Relaxed structures: Im-3m Li(100) on Cmmm CdUO4(010)

2 cells of Li(100) on 1 of CdUO4(010), with [001] along [001]; the film is strained by +1.4% and −1.3% in the plane and +0.1% along its normal. The learned potential PET-MAD placed the film on the substrate, for up to three pairs of terminations. DFT then relaxed up to 6 Å on each side of the interface, with the rest of the substrate held and the rest of the film rigid, and the same atoms of each slab alone.

The interface (Cd6Li14O24U6), relaxed in r2SCAN+rVV10:
50
Lattice="3.5207 0 0 0 6.8549 0 0 0 44.8" pbc="T T F"
O 0.007 6.85 6.769
O 1.761 1.986 7.922
O 1.764 4.854 7.926
U 1.759 6.849 7.961
Cd 0.001 3.422 8.097
O 3.516 6.854 9.295
O 3.52 3.421 10.306
O 1.761 1.481 11.591
U 1.757 3.423 11.587
O 1.759 5.363 11.587
Cd 3.52 6.853 11.552
O 0 3.427 12.847
O 0 0 13.84
U 1.76 0 15.103
O 1.76 1.948 15.103
Cd 0 3.427 15.103
O 1.76 4.907 15.103
O 0 0 16.365
O 0 3.427 17.358
Cd 0 0 18.621
O 1.76 1.48 18.621
U 1.76 3.427 18.621
O 1.76 5.375 18.621
O 0 3.427 19.884
O 0 0 20.876
U 1.764 0.005 22.12
Cd 3.519 3.433 22.139
O 1.76 1.966 22.195
O 1.76 4.899 22.2
O 0.007 0.009 23.437
O 3.493 3.453 24.499
Cd 0.108 0.044 25.552
U 1.716 3.467 25.726
O 1.829 1.433 26.107
O 1.83 5.502 26.095
O 3.425 3.471 27.264
Li 2.852 1.66 27.71
Li 2.844 5.283 27.705
Li 0.623 3.477 29.04
Li 1.012 0.049 29.715
Li 2.655 1.896 31.161
Li 2.656 5.062 31.159
Li 0.887 0.053 32.98
Li 0.887 3.48 32.98
Li 2.647 1.771 34.665
Li 2.647 5.198 34.665
Li 0.888 0.065 36.341
Li 0.888 3.492 36.341
Li 2.648 1.78 38.19
Li 2.648 5.208 38.19

The strained slab of Im-3m Li(100) alone (Li14), relaxed in r2SCAN+rVV10:
14
Lattice="3.5207 0 0 0 6.8549 0 0 0 24" pbc="T T F"
Li 2.663 1.78 6.789
Li 2.663 5.208 6.789
Li 0.903 0.064 8.638
Li 0.903 3.492 8.638
Li 2.663 1.771 10.315
Li 2.663 5.199 10.315
Li 0.902 0.054 12.001
Li 0.902 3.481 12.001
Li 2.662 1.772 13.686
Li 2.662 5.199 13.686
Li 0.904 0.065 15.362
Li 0.904 3.492 15.362
Li 2.663 1.781 17.211
Li 2.663 5.208 17.211
